Relaxed point defects in YSeS (Immm)

Each is one defect in a periodic cell, named by the atoms that it adds and removes. Nearby atoms may have rearranged, and its site needn't be the most stable one. Unless it was free, the lattice is the bulk crystal's, which may come from another functional.

One interstitial S atom (S17Se16Y16, charge +2), loosely relaxed in r2SCAN:
49
Lattice="-8.071 5.4311 0 8.071 5.4311 0 0 0 -13.1299" pbc="T T T"
Se -4.158 7.049 -13.107
Se 0.049 3.713 -13.043
Se 3.456 6.929 -13.013
Se -0.047 7.088 -13.039
S -1.405 5.399 -12.622
Y -2.078 8.363 -11.16
Y -2.05 2.495 -11.132
Y 2.002 2.737 -11.034
Y 1.9 8.21 -10.998
S -1.886 5.461 -10.606
S -6.231 5.46 -10.457
S 1.932 5.447 -10.332
S 5.92 5.435 -10.343
S -0.096 2.739 -9.335
S -4.045 2.791 -9.346
S -4.039 8.127 -9.34
S -0.134 8.149 -9.307
Y -4.344 5.411 -8.681
Y 7.937 5.418 -8.609
Y 3.932 5.464 -8.574
Y 0.021 5.394 -8.496
Se -2.335 6.449 -7.013
Se 1.681 1.134 -6.71
Se 5.779 6.595 -6.637
Se -5.704 4.294 -6.469
Se 2.286 4.285 -6.532
Se 6.304 4.277 -6.502
Se 1.732 6.596 -6.545
Se -1.618 4.288 -6.277
Y -8.001 5.432 -4.536
Y -3.868 5.427 -4.503
Y 4.097 5.441 -4.544
Y 0.117 5.47 -4.353
S -3.937 8.126 -3.866
S -3.966 2.714 -3.837
S 0.105 2.71 -3.828
S 0.023 8.163 -3.778
S -5.95 5.443 -2.8
S 6.095 5.427 -2.815
S 2.139 5.43 -2.703
S -1.937 5.443 -2.633
Y -1.91 2.623 -2.126
Y 2.155 2.7 -2.131
Y 2.112 8.214 -2.125
Y -1.985 8.229 -2.026
Se -3.752 3.69 -0.089
Se -0.237 1.234 -0.029
Se 4.026 3.978 -0.028
Se -0.126 9.617 -0.008

One interstitial S atom (S17Se16Y16, charge +4), loosely relaxed in r2SCAN:
49
Lattice="-8.071 5.4311 0 8.071 5.4311 0 0 0 -13.1299" pbc="T T T"
Se -4.127 3.322 -13.126
Se -0.233 3.494 -13.095
Se -3.903 7.227 -13.067
Se 0.385 7.021 -12.975
S -1.206 5.593 -12.68
Y 2.098 2.751 -10.974
Y -2.028 8.325 -10.971
Y -1.955 2.513 -10.878
Y 2.021 8.222 -10.807
S -1.757 5.422 -10.659
S -6.098 5.464 -10.394
S 2.116 5.467 -10.357
S 6.047 5.402 -10.18
S 0.089 2.712 -9.253
S -3.995 2.772 -9.228
S -3.992 8.126 -9.223
S -0.066 8.132 -9.212
Y 0.18 5.475 -8.556
Y -0.004 0.023 -8.468
Y 4.041 5.447 -8.455
Y -4.207 5.499 -8.495
Se -1.999 4.358 -7.223
Se -6.079 4.287 -6.59
Se 1.946 4.304 -6.57
Se 6.028 4.273 -6.576
Se 2.055 6.641 -6.558
Se -6.043 6.626 -6.498
Se 6.07 6.641 -6.516
Se -2.088 6.533 -6.274
Y 4.008 5.469 -4.622
Y 8.027 5.454 -4.597
Y -4.099 5.486 -4.461
Y -0.019 5.48 -4.519
S -4.081 2.78 -3.95
S -0.025 2.772 -3.946
S 3.96 2.766 -3.899
S -0.079 8.182 -3.893
S 6.003 5.43 -2.922
S 2.013 5.521 -2.776
S -6.136 5.491 -2.696
S -2.029 5.455 -2.691
Y -2.045 2.7 -2.292
Y 1.959 8.221 -2.289
Y 1.973 2.772 -2.222
Y -2.113 8.212 -2.184
Se 3.429 4.051 -0.1
Se -0.359 9.379 -0.058
Se -0.524 1.026 -0.011
Se 4.878 6.556 -0.032

One interstitial S atom (S17Se16Y16, charge -2), loosely relaxed in r2SCAN:
49
Lattice="-8.071 5.4311 0 8.071 5.4311 0 0 0 -13.1299" pbc="T T T"
Se 0.236 1.621 -13.116
Se -4.167 3.914 -13.117
Se -0.405 3.937 -13.117
Se 3.928 3.988 -13.117
S -2.323 6.539 -13.116
Se -4.53 6.564 -13.118
Se 4.225 6.692 -13.116
Se 0.549 7.018 -13.113
Se -0.113 9.291 -13.118
Y -2.096 2.672 -11.163
Y 2.095 2.774 -11.123
Y -2.028 8.189 -11.064
Y 2.144 8.176 -11.109
S 2.047 5.44 -10.361
S 6.06 5.444 -10.357
S -6.037 5.436 -10.329
S -2.03 5.412 -10.252
S -0.002 2.719 -9.384
S -3.999 2.71 -9.264
S 4.034 2.722 -9.284
S 0.05 8.155 -9.343
Y 0.012 0.014 -8.657
Y 0.02 5.425 -8.652
Y -4.035 5.433 -8.595
Y 4.048 5.437 -8.63
Se -5.762 4.293 -6.554
Se -1.654 4.296 -6.555
Se 2.367 4.287 -6.554
Se -1.66 9.729 -6.555
Se 1.686 1.145 -6.55
Se -2.303 6.574 -6.549
Se 1.696 6.558 -6.549
Se 5.744 6.568 -6.549
Y -4.042 5.434 -4.508
Y 0.014 5.425 -4.451
Y 4.041 5.437 -4.472
Y 0.007 0.014 -4.447
S -4.003 2.711 -3.839
S 4.03 2.723 -3.819
S 0.046 8.155 -3.758
S -0.005 2.719 -3.72
S -2.036 5.412 -2.85
S -6.043 5.437 -2.774
S 2.041 5.441 -2.741
S 6.056 5.444 -2.747
Y 2.09 2.775 -1.98
Y -2.033 8.189 -2.039
Y 2.141 8.176 -1.992
Y -2.099 2.671 -1.94

One interstitial S atom (S17Se16Y16, charge -4), loosely relaxed in r2SCAN:
49
Lattice="-8.071 5.4311 0 8.071 5.4311 0 0 0 -13.1299" pbc="T T T"
Y -2.109 2.69 -11.092
Y 2.119 2.8 -11.098
Y 2.164 8.208 -11.106
Y -2.021 8.196 -11.001
S 2.04 5.463 -10.355
S -6.038 5.462 -10.331
S 6.057 5.461 -10.23
S -2.039 5.448 -10.134
S 0.013 2.744 -9.386
S 0.071 8.177 -9.353
S 4.031 2.744 -9.262
S -4.022 2.733 -9.248
Y -7.956 5.449 -8.519
Y 0.108 5.431 -8.513
Y -4.144 5.471 -8.467
Y 3.929 5.474 -8.488
Se 2.043 1.402 -6.567
Se 1.968 4.083 -6.567
Se -2.22 4.311 -6.568
Se 5.819 4.307 -6.567
Se -1.76 6.613 -6.567
Se 6.308 6.604 -6.567
Se 2.069 6.825 -6.567
Se 1.968 9.518 -6.567
Y -4.144 5.471 -4.668
Y -7.955 5.449 -4.615
Y 0.108 5.431 -4.622
Y 3.929 5.474 -4.647
S -4.022 2.733 -3.887
S 4.031 2.743 -3.873
S 0.071 8.176 -3.782
S 0.013 2.744 -3.748
S -2.038 5.448 -3.001
S 6.058 5.461 -2.904
S -6.038 5.462 -2.804
S 2.04 5.463 -2.78
Y -2.021 8.196 -2.134
Y -2.109 2.69 -2.043
Y 2.119 2.8 -2.037
Y 2.164 8.208 -2.029
Se 0.255 1.691 -0.002
Se -4.179 3.954 -0.002
Se -0.536 3.972 -0.002
Se 3.934 4.02 -0.002
Se -4.521 6.605 -0.002
S -2.278 6.579 -0.002
Se 4.229 6.733 -0.002
Se 0.584 7.044 -0.003
Se -0.112 9.3 -0.002

One interstitial S atom (S17Se16Y16, charge +1, atomic moments summing to 0.6 μB), loosely relaxed in r2SCAN:
49
Lattice="-8.071 5.4311 0 8.071 5.4311 0 0 0 -13.1299" pbc="T T T"
Se -0.002 3.725 -13.057
Se -4.08 3.945 -13.114
Se -4.09 6.933 -13.115
Se 3.904 6.853 -13.126
Se 0.036 7.1 -13.056
S -1.401 5.443 -12.66
Y -2.121 2.516 -11.204
Y -2.117 8.359 -11.217
Y 2.028 2.721 -11.108
Y 2.027 8.189 -11.121
S -1.875 5.481 -10.631
S -6.231 5.456 -10.475
S 5.902 5.437 -10.36
S 1.962 5.454 -10.374
S -0.114 2.737 -9.401
S -0.08 8.158 -9.42
S -4.038 2.776 -9.339
S -4.045 8.12 -9.344
Y -4.356 5.396 -8.697
Y 7.928 5.404 -8.656
Y 0.035 5.391 -8.557
Y 3.925 5.45 -8.583
Se -2.292 6.454 -7.116
Se -6.408 6.549 -6.729
Se 5.79 6.593 -6.622
Se 2.278 4.283 -6.523
Se 6.295 4.277 -6.502
Se 1.717 6.581 -6.547
Se -5.706 4.301 -6.443
Se -1.628 4.33 -6.24
Y -8.016 5.436 -4.487
Y -3.862 5.421 -4.465
Y 4.09 5.428 -4.526
Y 0.118 5.464 -4.305
S -3.948 8.115 -3.86
S -3.968 2.71 -3.81
S 0.037 2.703 -3.714
S 0.034 8.155 -3.704
S -5.953 5.43 -2.787
S 6.067 5.424 -2.787
S 2.148 5.425 -2.675
S -1.945 5.433 -2.603
Y 2.167 2.671 -2.064
Y -2.028 2.62 -1.975
Y -2.037 8.224 -1.98
Y 2.155 8.197 -2.035
Se -0.167 1.224 -0.017
Se 3.908 4.026 -0.005
Se -0.152 9.62 -0.014

One interstitial S atom (S17Se16Y16, charge -3, atomic moments summing to 0.6 μB), loosely relaxed in r2SCAN:
49
Lattice="-8.071 5.4311 0 8.071 5.4311 0 0 0 -13.1299" pbc="T T T"
Y 2.069 8.229 -11.05
Y -2.061 2.71 -11.038
Y 2.065 2.797 -11.037
Y -2.01 8.177 -10.973
S -6.047 5.467 -10.326
S 2.035 5.467 -10.345
S 6.058 5.453 -10.232
S -2.032 5.45 -10.129
S -4.046 2.738 -9.269
S 0.013 2.748 -9.327
S 4.026 2.743 -9.269
S 0.043 8.181 -9.302
Y 0.109 5.433 -8.488
Y -7.966 5.454 -8.501
Y -4.143 5.474 -8.46
Y 3.935 5.475 -8.481
Se 2.038 1.411 -6.567
Se 1.984 4.085 -6.567
Se -2.211 4.313 -6.568
Se 5.846 4.308 -6.567
Se -1.789 6.618 -6.567
Se 6.275 6.614 -6.567
Se 2.06 6.833 -6.567
Se 1.973 9.523 -6.567
Y -4.142 5.474 -4.675
Y 3.935 5.475 -4.654
Y 0.11 5.433 -4.646
Y -7.965 5.454 -4.633
S -4.046 2.737 -3.866
S 4.026 2.743 -3.866
S 0.013 2.747 -3.808
S 0.043 8.181 -3.833
S -2.032 5.45 -3.005
S 6.058 5.452 -2.902
S -6.047 5.467 -2.808
S 2.035 5.466 -2.79
Y -2.01 8.177 -2.162
Y -2.061 2.71 -2.097
Y 2.065 2.797 -2.098
Y 2.069 8.229 -2.084
Se 0.298 1.688 -0.002
Se -4.143 3.828 -0.002
Se 3.828 3.944 -0.002
Se -0.513 3.951 -0.002
S -2.226 6.561 -0.002
Se -4.466 6.702 -0.002
Se 4.406 6.774 -0.002
Se 0.635 7.029 -0.002
Se -0.112 9.289 -0.002

Y in place of one Se atom (S16Se15Y17, charge +1), loosely relaxed in r2SCAN:
48
Lattice="-8.071 5.4311 0 8.071 5.4311 0 0 0 -13.1299" pbc="T T T"
Y 2.127 2.71 -11.097
Y -2.137 2.98 -11.051
Y -2.09 8.038 -11.125
Y 2.11 8.173 -11.095
S 6.092 5.5 -10.466
S 2.058 5.446 -10.429
S -6.024 5.478 -10.383
S -2.012 5.496 -10.322
S 0.015 2.774 -9.385
S 0.009 8.192 -9.408
S 4.078 2.765 -9.291
S -4.046 2.762 -9.249
Y 0.044 0.059 -8.653
Y -4.047 5.49 -8.584
Y 0.059 5.471 -8.65
Y 4.035 5.468 -8.642
Se 1.695 1.216 -6.569
Se 2.398 4.319 -6.56
Se -5.776 4.35 -6.558
Se -1.645 4.36 -6.556
Se -2.311 6.639 -6.574
Se 1.747 6.601 -6.572
Se 5.737 6.611 -6.583
Se 6.443 4.344 -6.546
Y 0.062 0.062 -4.468
Y -4.031 5.491 -4.548
Y 0.074 5.473 -4.478
Y 4.055 5.468 -4.496
S -4.037 2.76 -3.883
S 4.086 2.763 -3.838
S 0.023 2.774 -3.743
S 0.017 8.191 -3.72
S -1.999 5.497 -2.806
S 2.075 5.447 -2.706
S -6.008 5.477 -2.744
S 6.102 5.502 -2.662
Y -2.132 2.98 -2.078
Y 2.135 2.712 -2.032
Y -2.084 8.039 -2.004
Y 2.118 8.172 -2.036
Se -0.073 2.509 0.001
Se 4.062 4.003 0
Se -3.938 4.224 0
Y 6.268 5.616 0.001
Se -3.999 6.753 0
Se -0.119 6.954 0.001
Se 3.989 6.987 0.001
Se 0.356 9.299 -0.003

Y in place of one Se atom (S16Se15Y17, charge +3), loosely relaxed in r2SCAN:
48
Lattice="-8.071 5.4311 0 8.071 5.4311 0 0 0 -13.1299" pbc="T T T"
Se 3.168 4.304 -13.127
Se -0.478 9.427 -13.125
Y -2.077 2.707 -11.025
Y 2.062 8.035 -11.009
Y 1.987 2.95 -10.854
Y -1.977 8.152 -10.939
S -6.103 5.501 -10.478
S -2.06 5.45 -10.409
S 6.002 5.454 -10.375
S 1.961 5.505 -10.241
S -4.055 2.764 -9.276
S -0.091 2.765 -9.256
S 0.041 8.201 -9.287
S 4.047 2.761 -9.244
Y -0.073 0.06 -8.61
Y -4.059 5.483 -8.595
Y -0.089 5.482 -8.556
Y 4.03 5.484 -8.547
Se -1.736 1.21 -6.568
Se -6.388 4.348 -6.622
Se -2.371 4.338 -6.566
Se 1.695 4.34 -6.585
Se 5.802 4.336 -6.578
Se -1.804 6.637 -6.56
Se 2.283 6.632 -6.551
Se -5.729 6.625 -6.515
Y -0.028 0.056 -4.564
Y -0.06 5.48 -4.586
Y 4.06 5.481 -4.585
Y -4.014 5.479 -4.504
S -4.038 2.764 -3.864
S -0.077 2.763 -3.886
S 4.068 2.764 -3.88
S 0.062 8.205 -3.86
S 1.986 5.504 -2.896
S 6.048 5.456 -2.78
S -6.088 5.496 -2.659
S -2.015 5.452 -2.708
Y 1.998 2.949 -2.281
Y -1.949 8.16 -2.195
Y -2.058 2.701 -2.114
Y 2.077 8.034 -2.133
Se 0.075 2.359 -0.004
Se -3.964 3.88 -0.007
Y -6.205 5.641 -0.004
Se 4.058 6.845 -0.005
Se 0.178 7.1 -0.007
Se -3.995 7.542 -0.011

Y in place of one Se atom (S16Se15Y17, charge -1), loosely relaxed in r2SCAN:
48
Lattice="-8.071 5.4311 0 8.071 5.4311 0 0 0 -13.1299" pbc="T T T"
Y -2.158 2.71 -11.078
Y 2.063 8.02 -11.067
Y -2.145 8.176 -11.063
Y 2.077 2.994 -10.995
S -2.085 5.45 -10.395
S -6.132 5.506 -10.413
S 5.989 5.478 -10.365
S 1.98 5.5 -10.174
S -0.069 2.774 -9.361
S -0.049 8.195 -9.398
S -4.085 2.769 -9.274
S 4.015 2.755 -9.24
Y -3.968 5.457 -8.485
Y -0.184 5.493 -8.488
Y 7.901 5.503 -8.516
Y 4.121 5.476 -8.438
Se -2.014 1.426 -6.565
Se -2.122 4.108 -6.565
Se 6.001 4.105 -6.565
Se -6.339 4.329 -6.566
Se 1.758 4.332 -6.565
Se -5.881 6.631 -6.563
Se 2.165 6.645 -6.564
Se -2.03 6.852 -6.565
Y 4.122 5.476 -4.691
Y -3.967 5.457 -4.644
Y -0.183 5.492 -4.641
Y 7.901 5.503 -4.614
S -4.084 2.769 -3.855
S 4.015 2.755 -3.889
S -0.069 2.774 -3.768
S -0.049 8.195 -3.732
S 1.98 5.5 -2.956
S 5.99 5.478 -2.764
S -2.084 5.449 -2.734
S -6.131 5.505 -2.716
Y -2.158 2.71 -2.052
Y 2.077 2.994 -2.134
Y 2.063 8.02 -2.063
Y -2.144 8.176 -2.066
Se 0.057 2.494 0
Se -4.071 4.005 0
Se 3.865 4.226 0
Y -6.233 5.606 0
Se 3.945 6.76 0
Se 0.128 6.943 0
Se -3.971 7.003 0
Se -0.388 9.283 0.001

Y in place of one Se atom (S16Se15Y17, charge +2, atomic moments summing to 0.6 μB), loosely relaxed in r2SCAN:
48
Lattice="-8.071 5.4311 0 8.071 5.4311 0 0 0 -13.1299" pbc="T T T"
Se 3.681 4.225 -13.128
Se -0.541 9.346 -13.123
Y -2.106 2.726 -11.063
Y 2.062 2.978 -10.99
Y 2.083 8.064 -11.028
Y -2.1 8.168 -10.983
S -6.119 5.501 -10.471
S -2.081 5.46 -10.417
S 5.982 5.477 -10.363
S 1.98 5.511 -10.295
S -4.051 2.774 -9.259
S -0.049 2.784 -9.333
S -0.011 8.203 -9.35
S 4.001 2.765 -9.224
Y -0.083 0.075 -8.641
Y -4.069 5.482 -8.599
Y -0.088 5.488 -8.618
Y 4.013 5.496 -8.547
Se -1.729 1.22 -6.568
Se -6.422 4.34 -6.633
Se -2.383 4.333 -6.571
Se 5.79 4.343 -6.579
Se 1.662 4.351 -6.594
Se -1.776 6.628 -6.557
Se -5.754 6.618 -6.505
Se 2.28 6.643 -6.542
Y 4.052 5.495 -4.578
Y -0.033 0.066 -4.535
Y -4.013 5.479 -4.5
Y -0.049 5.481 -4.53
S -4.031 2.777 -3.873
S 4.026 2.77 -3.9
S -0.026 2.782 -3.812
S 0.014 8.206 -3.798
S 2.008 5.507 -2.841
S 6.033 5.479 -2.787
S -6.1 5.491 -2.67
S -2.028 5.461 -2.702
Y -2.067 8.173 -2.155
Y -2.078 2.719 -2.076
Y 2.075 2.975 -2.144
Y 2.099 8.061 -2.11
Se 0.087 2.476 -0.003
Se -4.054 3.976 -0.008
Y -6.331 5.605 -0.006
Se 4.12 6.861 -0.005
Se 0.249 7.071 -0.012
Se -4.022 7.153 -0.006

Y in place of one S atom (S15Se16Y17, charge +1), loosely relaxed in r2SCAN:
48
Lattice="-8.071 5.4311 0 8.071 5.4311 0 0 0 -13.1299" pbc="T T T"
Y 2.179 2.817 -11.359
Y -1.911 2.785 -11.257
Y -7.893 5.37 -11.326
Y 2.146 7.83 -11.309
Y -1.951 7.985 -11.315
Se -5.333 5.246 -10.969
S -1.724 5.385 -10.467
S 2.015 5.328 -10.37
S 5.92 5.336 -10.358
S 0.201 2.24 -9.598
S -3.954 8.06 -9.452
S 0.13 8.368 -9.531
S 4.144 8.054 -9.413
Y -3.732 5.355 -8.77
Y 3.986 5.349 -8.606
Y 0.104 5.63 -8.594
Y -0.096 10.784 -8.139
Se -5.655 4.39 -6.899
Se -1.569 4.191 -6.788
Se 2.212 4.259 -6.641
Se -2.165 6.482 -6.62
Se 5.721 6.519 -6.65
Se 1.872 6.615 -6.557
Se 6.27 4.226 -6.256
Se 1.598 1.108 -6.208
Y 0.016 5.373 -4.586
Y -4.1 5.402 -4.491
Y 4.016 5.408 -4.505
Y -0.018 10.783 -4.211
S 0.075 2.687 -3.883
S 0.017 8.076 -3.874
S 4.041 8.139 -3.869
S -4.044 8.113 -3.826
S -2.01 5.39 -2.849
S 2.004 5.391 -2.817
S 5.947 5.432 -2.696
S -5.965 5.347 -2.63
Y -1.935 2.746 -2.117
Y 2 8.029 -2.073
Y -1.983 8.064 -2.096
Y 2.022 2.741 -2.04
Se -0.006 1.451 -0.288
Se -0.016 9.275 -0.292
Se 4.173 3.986 -0.084
Se -3.976 7.021 -0.133
Se 4.153 7.767 -0.112
Se 0.076 4.101 -0.045
Se 0.078 6.624 -0.046

Y in place of one S atom (S15Se16Y17, charge +3), loosely relaxed in r2SCAN:
48
Lattice="-8.071 5.4311 0 8.071 5.4311 0 0 0 -13.1299" pbc="T T T"
Se -0.073 4.151 -13.081
Se 0.007 6.686 -13.083
Se 4.138 6.794 -13.09
Se -3.839 7.436 -13.073
Se -3.814 3.809 -13.008
Se -0.013 1.48 -12.899
Se 0.082 9.36 -12.928
Y 1.978 7.811 -11.181
Y 1.817 3.034 -11.104
Y -2.016 2.708 -11.005
Y -1.892 8.052 -10.939
S 5.842 5.343 -10.402
S -2.02 5.42 -10.23
S 1.877 5.427 -10.242
S -4.194 7.982 -9.426
S 3.889 8.23 -9.348
S 0.154 8.261 -9.254
S -0.018 2.632 -9.227
Y 3.89 5.327 -8.555
Y 7.682 5.397 -8.572
Y -3.951 5.375 -8.367
Y -0.049 5.432 -8.434
Se -6.34 6.397 -7.045
Se 5.688 6.555 -6.673
Se 1.817 6.596 -6.565
Se -1.776 4.272 -6.454
Se -2.254 6.602 -6.465
Se 2.241 4.247 -6.444
Se 6.287 4.267 -6.413
Se -5.634 4.301 -6.135
Y -7.99 5.441 -4.516
Y 4.117 5.436 -4.456
Y 0.035 5.461 -4.533
Y -3.848 5.477 -4.283
S 0 2.695 -3.866
S 0.122 8.172 -3.795
S -3.986 2.719 -3.656
S -3.978 8.165 -3.679
S 2.029 5.452 -2.823
S 6.174 5.415 -2.713
S -1.851 5.434 -2.621
S -6.011 5.475 -2.627
Y 1.929 2.928 -2.095
Y -1.905 2.684 -1.968
Y 2.022 7.938 -1.964
Y -1.819 8.158 -2.031
Y -5.878 5.515 -0.095
Se 3.405 4.237 -0.038

Y in place of one S atom (S15Se16Y17, charge +2, atomic moments summing to 0.7 μB), loosely relaxed in r2SCAN:
48
Lattice="-8.071 5.4311 0 8.071 5.4311 0 0 0 -13.1299" pbc="T T T"
Y 2.131 7.784 -11.392
Y 2.116 2.886 -11.327
Y -7.823 5.36 -11.27
Y -1.925 8.001 -11.309
Y -1.902 2.772 -11.238
Se -5.139 5.264 -11.221
S -1.658 5.402 -10.461
S 2.033 5.36 -10.358
S 5.941 5.374 -10.355
S 0.246 2.205 -9.564
S 0.202 8.452 -9.569
S -3.976 2.692 -9.452
S -3.954 8.091 -9.472
Y -3.694 5.423 -8.811
Y 4.005 5.388 -8.582
Y 0.134 5.68 -8.552
Y 7.907 5.381 -8.068
Se -5.677 4.473 -7.012
Se -1.566 4.181 -6.846
Se 2.187 4.274 -6.64
Se -2.135 6.477 -6.632
Se 5.696 6.558 -6.57
Se 1.913 6.641 -6.533
Se 6.153 4.231 -6.26
Se 1.556 1.127 -6.147
Y 0.009 5.356 -4.599
Y -4.133 5.394 -4.503
Y 3.987 5.386 -4.464
Y -0.073 10.763 -4.194
S 0.053 2.665 -3.882
S 0.02 8.069 -3.894
S 4.033 8.136 -3.871
S -4.042 8.081 -3.783
S -2.026 5.372 -2.861
S 1.973 5.375 -2.796
S -6 5.343 -2.637
S 5.917 5.398 -2.64
Y -1.947 2.735 -2.112
Y -1.928 8.014 -2.105
Y 2.008 8.032 -2.094
Y 1.992 2.715 -2.043
Se -0.002 9.283 -0.259
Se 0.01 1.438 -0.247
Se 4.191 3.865 -0.085
Se 0.054 6.619 -0.063
Se -3.999 6.889 -0.082
Se 4.169 7.693 -0.124
Se 0.043 4.096 -0.04

Se in place of one Y atom (S16Se17Y15, charge +1), loosely relaxed in r2SCAN:
48
Lattice="-8.071 5.4311 0 8.071 5.4311 0 0 0 -13.1299" pbc="T T T"
Se -4.379 3.859 -13.1
Se -0.336 3.851 -13.097
Se 3.674 3.859 -13.115
Se -3.703 7.009 -13.124
Se 0.313 7.024 -13.082
Se 4.367 7.013 -13.086
Y 2.003 2.73 -11.064
Y -2.057 2.774 -11.053
Y -2.035 8.144 -11.082
Y 2.056 8.104 -11.061
S -6.109 5.407 -10.468
S 6.072 5.458 -10.472
S 1.953 5.426 -10.284
S -1.974 5.459 -10.281
S -0.038 2.589 -9.25
S -4.041 2.721 -9.28
S 4.024 2.719 -9.331
S 0.022 8.309 -9.261
Se -0.022 10.823 -9.009
Y -4.075 5.43 -8.552
Y 4.043 5.44 -8.551
Y -0.011 5.385 -8.55
Se 6.485 4.485 -7.007
Se -6.523 6.359 -7.015
Se 1.73 6.56 -6.568
Se -1.767 4.295 -6.544
Se 2.332 4.251 -6.514
Se -2.356 6.608 -6.521
Se -5.637 4.266 -6.343
Se 5.62 6.586 -6.347
Y 8.063 5.431 -4.6
Y -0.012 5.432 -4.507
Y -3.953 5.432 -4.38
Y 3.932 5.432 -4.379
S 0.013 2.698 -3.861
S -0.034 8.163 -3.863
S 4.02 2.717 -3.813
S 4.022 8.146 -3.741
S 6.072 5.408 -2.777
S -6.094 5.454 -2.774
S -1.947 5.414 -2.665
S 1.925 5.449 -2.666
Y -1.972 2.672 -2.076
Y 1.99 2.712 -2.075
Y -2.016 8.15 -2.084
Y 1.947 8.19 -2.073
Se 0.339 1.57 -0.001
Se -0.368 9.303 -0.018

Se in place of one Y atom (S16Se17Y15, charge +3), loosely relaxed in r2SCAN:
48
Lattice="-8.071 5.4311 0 8.071 5.4311 0 0 0 -13.1299" pbc="T T T"
Se 3.723 3.898 -13.098
Se 0.315 1.587 -12.979
Se 4.437 6.928 -12.977
Se 0.289 7.019 -12.999
Y -2.04 8.112 -11.179
Y -1.955 2.829 -11.062
Y 2.179 8.086 -11.093
Y 2.037 2.79 -11.025
S -6.18 5.392 -10.509
S 6.181 5.442 -10.464
S -2.013 5.49 -10.344
S 1.97 5.464 -10.28
S -3.967 2.728 -9.263
S 4.079 2.748 -9.345
S 0.058 8.314 -9.338
S 0.015 2.645 -9.212
Se -0.079 10.589 -9.109
Y -0.062 5.238 -8.607
Y -4.107 5.459 -8.61
Y 4.026 5.447 -8.518
Se -6.489 6.466 -7.056
Se 6.443 4.403 -6.988
Se 1.699 6.537 -6.682
Se -2.417 6.642 -6.591
Se -1.854 4.348 -6.443
Se 2.312 4.271 -6.38
Se -5.794 4.362 -6.33
Se 5.713 6.527 -6.325
Y -0.003 0.018 -4.564
Y 0.04 5.429 -4.452
Y -3.915 5.451 -4.364
Y 3.973 5.435 -4.284
S -0.069 8.157 -3.887
S -0.02 2.704 -3.831
S 3.964 2.72 -3.808
S 3.976 8.158 -3.821
S -6.083 5.452 -2.75
S 6.098 5.418 -2.709
S -1.955 5.425 -2.631
S 1.946 5.471 -2.606
Y -2.059 2.684 -2.08
Y -2.067 8.146 -2.112
Y 1.891 8.202 -2.089
Y 1.944 2.701 -2.028
Se -0.288 3.865 -0.108
Se -0.328 9.293 -0.124
Se -4.246 3.779 -0.048
Se -3.833 7.018 -0.004

Se in place of one Y atom (S16Se17Y15, charge -1), loosely relaxed in r2SCAN:
48
Lattice="-8.071 5.4311 0 8.071 5.4311 0 0 0 -13.1299" pbc="T T T"
Se -0.153 3.907 -13.113
Se -4.103 4.078 -13.08
Se 4.057 4.091 -13.082
Se -4.04 6.784 -13.098
Se 4.109 6.762 -13.072
Se 0.142 6.963 -13.091
Y 2.131 2.78 -11.251
Y -2.131 8.08 -11.256
Y -2.136 2.775 -11.248
Y 2.146 8.1 -11.243
S -6.166 5.429 -10.504
S 6.187 5.443 -10.49
S -2.047 5.441 -10.342
S 2.025 5.426 -10.315
S -0.009 2.587 -9.46
S 4.04 2.724 -9.351
S 0.012 8.272 -9.448
S -4.028 2.716 -9.338
Se 8.046 5.432 -9.132
Y -0.025 5.446 -8.677
Y -4.1 5.44 -8.564
Y 4.07 5.44 -8.53
Se 6.438 4.456 -6.892
Se -6.329 6.429 -6.728
Se -1.628 4.278 -6.587
Se 1.684 6.535 -6.591
Se -2.31 6.56 -6.562
Se 2.388 4.259 -6.499
Se -5.603 4.199 -6.43
Se 5.631 6.612 -6.345
Y 8.051 5.435 -4.525
Y -0.017 5.435 -4.424
Y 3.988 5.422 -4.354
Y -4.047 5.46 -4.438
S 4.032 2.721 -3.767
S -4.041 2.72 -3.734
S 0.003 2.714 -3.707
S -0.009 8.156 -3.715
S -6.09 5.448 -2.747
S -2.032 5.432 -2.699
S 1.976 5.445 -2.654
S 6.074 5.418 -2.714
Y -2.082 2.699 -1.934
Y 2.08 2.722 -1.935
Y -2.09 8.136 -1.948
Y 2.072 8.184 -1.933
Se 0.143 1.587 -0.01
Se -0.154 9.282 -0.019

Se in place of one Y atom (S16Se17Y15, charge -3), relaxed in r2SCAN:
48
Lattice="-8.071 5.4311 0 8.071 5.4311 0 0 0 -13.1299" pbc="T T T"
Se -4.115 4.084 -13.063
Se -0.011 4.084 -13.111
Se 4.075 4.083 -13.072
Se -0.017 6.748 -13.118
Se -4.085 6.77 -13.072
Se 4.043 6.768 -13.079
Y -2.084 2.764 -11.373
Y 2.048 2.772 -11.379
Y -2.01 8.066 -11.323
Y 1.981 8.058 -11.332
S -6.22 5.432 -10.478
S 6.192 5.442 -10.48
S -2.02 5.396 -10.333
S 2 5.387 -10.327
S -0.014 2.546 -9.462
S -4.045 8.125 -9.433
S 4.008 8.129 -9.443
S -0.014 8.245 -9.419
Se 0.007 0.222 -9.175
Y 0.001 5.674 -8.677
Y -4.065 5.408 -8.598
Y 4.07 5.397 -8.596
Se -1.554 4.293 -6.683
Se -6.361 6.405 -6.724
Se 2.284 4.334 -6.563
Se 6.145 4.377 -6.486
Se -2.357 6.523 -6.515
Se 1.663 6.63 -6.531
Se 5.586 6.674 -6.505
Se -5.524 4.22 -6.4
Y 8.039 5.422 -4.482
Y 0.003 5.422 -4.44
Y 4.061 5.415 -4.423
Y -4.055 5.454 -4.304
S -0.008 2.703 -3.739
S 4.02 2.707 -3.67
S -0.023 8.146 -3.716
S 4.029 8.147 -3.641
S -6.132 5.433 -2.701
S -1.984 5.421 -2.679
S 2.007 5.422 -2.716
S 6.073 5.429 -2.708
Y -2.001 2.696 -1.855
Y 1.976 2.713 -1.858
Y -2.007 8.149 -1.838
Y 1.981 8.138 -1.846
Se -0.017 1.348 -0.001
Se -0.015 9.493 0
